Relaxed structures: Pbcm TlF(100) on Cc Cu2SiS3(010)

4 cells of TlF(100) on 3 of Cu2SiS3(010), with [001] along [10-1]; the film is strained by +2.9% and +0.9% in the plane and −1.1% along its normal. The learned potential PET-MAD placed the film on the substrate, for up to three pairs of terminations. DFT then relaxed up to 6 Å on each side of the interface, with the rest of the substrate held and the rest of the film rigid, and the same atoms of each slab alone.

The interface (48 Cu, 48 F, 72 S, 24 Si and 48 Tl atoms), relaxed in r2SCAN+rVV10:
240
Lattice="-8.2422 5.9656 0 -10.557 -5.9656 0 0 0 53.76" pbc="T T F"
S -10.429 -3.639 7.284
S -12.404 2.326 7.284
S -6.138 2.326 7.284
S -14.73 -0.773 7.416
S -8.464 -0.773 7.416
S -2.197 -0.773 7.416
Si -15.069 -2.683 8.131
Si -8.803 -2.684 8.131
Si -10.778 3.282 8.131
Cu -10.952 -5.632 8.162
Cu -12.928 0.334 8.162
Cu -6.662 0.334 8.162
S -13.631 -3.644 9.301
S -7.365 -3.644 9.301
Cu -11.344 -2.999 9.266
S -9.34 2.322 9.301
Cu -13.32 2.967 9.266
Cu -7.054 2.967 9.266
Cu -15.604 -0.008 9.392
Cu -9.337 -0.008 9.392
Cu -3.071 -0.008 9.392
S -17.798 -0.695 9.568
S -11.531 -0.695 9.568
S -5.265 -0.695 9.568
Cu -14.659 -2.972 11.207
Cu -8.393 -2.973 11.207
Cu -10.369 2.993 11.207
Si -10.46 -5.835 11.257
S -10.549 -3.738 11.294
Si -12.436 0.13 11.257
Si -6.17 0.13 11.257
S -12.525 2.228 11.294
S -6.259 2.228 11.294
S -14.531 -0.656 11.364
S -8.264 -0.656 11.364
S -1.998 -0.656 11.364
S -7.426 -3.732 13.145
S -17.667 -0.666 13.052
S -11.401 -0.666 13.052
S -5.134 -0.666 13.052
S -9.402 2.234 13.145
S -3.135 2.234 13.145
Cu -11.544 -2.976 13.182
Cu -5.277 -2.976 13.182
Si -15.581 0.141 13.15
Si -9.314 0.141 13.15
Si -3.048 0.141 13.15
Cu -7.253 2.99 13.182
Cu -10.57 -5.951 14.923
S -14.692 -0.691 14.856
S -8.426 -0.691 14.856
S -2.16 -0.691 14.856
Cu -12.546 0.014 14.923
Cu -6.279 0.014 14.923
Cu -14.691 -2.968 15.037
Cu -8.425 -2.968 15.037
Cu -10.4 2.997 15.037
S -10.571 -3.674 15.104
S -12.547 2.292 15.104
S -6.281 2.292 15.104
Si -11.46 -2.842 16.809
Si -5.193 -2.842 16.809
S -11.547 -0.749 16.814
S -5.28 -0.749 16.814
Cu -15.665 0.007 16.778
Cu -9.399 0.007 16.778
Cu -3.132 0.007 16.778
Si -7.169 3.124 16.809
S -7.256 5.216 16.814
S -13.546 -3.649 16.908
S -7.28 -3.649 16.908
S -9.255 2.317 16.908
S -10.413 -3.649 18.586
S -12.389 2.317 18.586
S -6.122 2.317 18.586
Cu -10.556 -5.959 18.715
Si -14.593 -2.842 18.684
Si -8.326 -2.842 18.684
S -14.68 -0.749 18.679
S -8.414 -0.749 18.679
S -2.147 -0.749 18.679
Cu -12.532 0.007 18.715
Cu -6.265 0.007 18.715
Si -10.302 3.124 18.684
S -13.704 -3.674 20.389
S -7.438 -3.674 20.389
S -9.414 2.292 20.389
Cu -11.558 -2.968 20.456
Cu -5.291 -2.968 20.456
Cu -7.267 2.997 20.456
S -17.826 -0.691 20.637
S -11.559 -0.691 20.637
S -5.293 -0.691 20.637
Cu -15.679 0.014 20.57
Cu -9.412 0.014 20.57
Cu -3.146 0.014 20.57
Si -10.472 -5.825 22.343
S -10.559 -3.732 22.348
Cu -14.677 -2.976 22.311
Cu -8.411 -2.976 22.311
Si -12.448 0.141 22.343
Si -6.181 0.141 22.343
S -12.535 2.234 22.348
S -6.268 2.234 22.348
Cu -10.386 2.99 22.311
S -14.534 -0.666 22.441
S -8.268 -0.666 22.441
S -2.001 -0.666 22.441
S -17.667 -0.661 24.125
S -11.4 -0.659 24.128
S -5.139 -0.657 24.131
S -7.417 -3.733 24.203
Si -15.573 0.136 24.214
Si -9.308 0.134 24.217
Si -3.045 0.134 24.213
S -9.399 2.232 24.208
S -3.131 2.231 24.199
Cu -11.521 -3.003 24.312
Cu -13.492 2.963 24.31
Cu -7.231 2.965 24.298
S -14.668 -0.686 25.913
S -8.415 -0.675 25.931
S -2.158 -0.672 25.93
Cu -10.53 -5.943 26.079
Cu -12.495 0.047 26.09
Cu -6.23 0.036 26.101
S -10.448 -3.649 26.205
Cu -14.459 -2.958 26.239
S -12.42 2.34 26.214
S -6.189 2.333 26.215
Cu -8.165 -2.943 26.252
Cu -10.125 3.024 26.266
Si -11.966 -2.708 27.3
Si -5.692 -2.692 27.323
Si -7.7 3.284 27.319
Cu -16.052 0.239 27.403
Cu -9.796 0.282 27.418
Cu -3.562 0.282 27.399
S -11.644 -0.794 28.047
S -5.403 -0.772 28.079
S -7.365 5.202 28.053
S -13.584 -3.666 28.196
S -7.287 -3.707 28.191
S -9.293 2.299 28.242
Tl -11.593 -3.752 31.312
Tl -4.293 -2.312 31.322
Tl -15.711 -0.757 31.262
Tl -8.43 0.658 31.337
Tl -4.72 1.501 31.29
Tl -8.821 4.517 31.336
Tl -12.005 0.099 31.392
Tl -7.893 -2.867 31.455
F -9.289 -4.915 32.028
F -13.415 -1.916 32.006
F -2.928 -0.333 32.023
F -7.026 2.629 32.005
F -10.261 -1.794 32.106
F -6.086 -0.453 32.064
F -14.361 1.179 32.077
F -10.213 2.53 32.058
F -15.969 -1.097 33.649
F -11.839 -4.077 33.693
F -8.624 0.395 33.743
F -4.478 1.821 33.67
F -12.753 3.38 33.721
F -11.82 0.331 33.809
F -8.614 4.791 33.754
F -7.699 -2.645 33.87
Tl -9.498 -5.194 34.423
Tl -13.64 -2.195 34.396
Tl -2.7 -0.042 34.423
Tl -6.804 2.93 34.405
Tl -10.047 -1.531 34.508
Tl -6.267 -0.683 34.47
Tl -14.148 1.436 34.482
Tl -10.4 2.297 34.458
Tl -11.64 -3.78 37.303
Tl -7.903 -2.944 37.304
Tl -4.301 -2.289 37.303
Tl -15.761 -0.797 37.303
Tl -12.024 0.039 37.304
Tl -8.422 0.694 37.303
Tl -4.685 1.53 37.304
Tl -8.806 4.513 37.304
F -9.324 -4.918 38.021
F -13.445 -1.936 38.021
F -10.22 -1.811 38.023
F -6.106 -0.444 38.021
F -2.881 -0.319 38.023
F -14.341 1.172 38.023
F -10.228 2.539 38.021
F -7.002 2.663 38.023
F -11.829 -4.05 39.714
F -7.713 -2.685 39.716
F -15.95 -1.067 39.714
F -11.834 0.298 39.716
F -8.611 0.425 39.714
F -4.495 1.789 39.716
F -12.732 3.408 39.714
F -8.616 4.772 39.716
Tl -9.512 -5.182 40.432
Tl -13.633 -2.199 40.432
Tl -10.03 -1.545 40.434
Tl -6.294 -0.708 40.432
Tl -2.691 -0.053 40.434
Tl -14.151 1.438 40.434
Tl -10.415 2.275 40.432
Tl -6.812 2.929 40.434
Tl -11.64 -3.786 43.314
Tl -7.907 -2.951 43.316
Tl -4.301 -2.294 43.314
Tl -15.761 -0.803 43.314
Tl -12.028 0.032 43.316
Tl -8.422 0.689 43.314
Tl -4.689 1.524 43.316
Tl -8.81 4.506 43.316
F -9.317 -4.912 44.039
F -13.438 -1.929 44.039
F -10.233 -1.827 44.036
F -6.099 -0.438 44.039
F -2.893 -0.335 44.036
F -14.354 1.156 44.036
F -10.22 2.545 44.039
F -7.015 2.648 44.036
F -11.845 -4.061 45.723
F -7.712 -2.675 45.723
F -15.966 -1.078 45.723
F -11.833 0.308 45.723
F -8.627 0.414 45.723
F -4.494 1.8 45.723
F -12.748 3.396 45.723
F -8.615 4.782 45.723
Tl -9.527 -5.189 46.447
Tl -13.648 -2.207 46.447
Tl -10.037 -1.541 46.446
Tl -6.309 -0.715 46.447
Tl -2.698 -0.05 46.446
Tl -14.158 1.442 46.446
Tl -10.43 2.268 46.447
Tl -6.819 2.933 46.446

The strained slab of Pbcm TlF(100) alone (48 F and 48 Tl atoms), relaxed in r2SCAN+rVV10:
96
Lattice="-8.2422 5.9656 0 -10.557 -5.9656 0 0 0 28.8" pbc="T T F"
Tl -11.638 -3.774 6.835
Tl -7.91 -2.949 6.833
Tl -4.3 -2.284 6.835
Tl -15.761 -0.792 6.835
Tl -12.03 0.037 6.836
Tl -8.421 0.699 6.841
Tl -4.69 1.527 6.835
Tl -8.813 4.508 6.838
F -9.319 -4.906 7.558
F -13.439 -1.922 7.558
F -10.232 -1.819 7.554
F -6.097 -0.43 7.556
F -2.89 -0.326 7.558
F -14.354 1.163 7.56
F -10.22 2.553 7.556
F -7.01 2.656 7.558
F -11.844 -4.066 9.226
F -7.698 -2.659 9.223
F -15.968 -1.084 9.225
F -11.82 0.324 9.228
F -8.627 0.407 9.232
F -4.484 1.817 9.225
F -12.748 3.392 9.226
F -8.605 4.798 9.231
Tl -9.512 -5.181 9.955
Tl -13.634 -2.199 9.954
Tl -10.031 -1.545 9.951
Tl -6.295 -0.707 9.953
Tl -2.693 -0.051 9.957
Tl -14.151 1.439 9.955
Tl -10.416 2.276 9.953
Tl -6.814 2.931 9.956
Tl -11.636 -3.78 12.838
Tl -7.9 -2.943 12.839
Tl -4.297 -2.288 12.838
Tl -15.757 -0.797 12.838
Tl -12.021 0.039 12.839
Tl -8.418 0.695 12.838
Tl -4.682 1.531 12.839
Tl -8.803 4.514 12.839
F -9.321 -4.918 13.556
F -13.442 -1.935 13.556
F -10.217 -1.81 13.558
F -6.103 -0.444 13.556
F -2.878 -0.319 13.558
F -14.338 1.173 13.558
F -10.224 2.539 13.556
F -6.999 2.664 13.558
F -11.826 -4.049 15.249
F -15.947 -1.066 15.249
F -8.608 0.425 15.249
F -12.729 3.408 15.249
F -7.709 -2.684 15.25
F -11.831 0.298 15.25
F -4.491 1.79 15.25
F -8.613 4.773 15.25
Tl -9.508 -5.181 15.967
Tl -13.63 -2.198 15.967
Tl -10.026 -1.544 15.969
Tl -6.29 -0.707 15.967
Tl -2.687 -0.053 15.969
Tl -14.148 1.439 15.969
Tl -10.412 2.276 15.967
Tl -6.809 2.93 15.969
Tl -11.637 -3.785 18.849
Tl -4.298 -2.294 18.849
Tl -15.758 -0.802 18.849
Tl -8.419 0.689 18.849
Tl -7.904 -2.95 18.851
Tl -12.025 0.033 18.851
Tl -4.686 1.524 18.851
Tl -8.807 4.507 18.851
F -9.314 -4.912 19.574
F -13.435 -1.929 19.574
F -10.229 -1.826 19.571
F -6.096 -0.437 19.574
F -2.89 -0.335 19.571
F -14.35 1.157 19.571
F -10.217 2.546 19.574
F -7.011 2.648 19.571
F -11.842 -4.06 21.257
F -7.708 -2.674 21.258
F -15.963 -1.077 21.257
F -11.829 0.309 21.258
F -8.624 0.414 21.257
F -4.49 1.8 21.258
F -12.745 3.397 21.257
F -8.611 4.783 21.258
Tl -9.524 -5.189 21.982
Tl -13.645 -2.206 21.982
Tl -10.034 -1.54 21.98
Tl -6.306 -0.715 21.982
Tl -2.695 -0.049 21.98
Tl -14.155 1.442 21.98
Tl -10.427 2.268 21.982
Tl -6.816 2.934 21.98
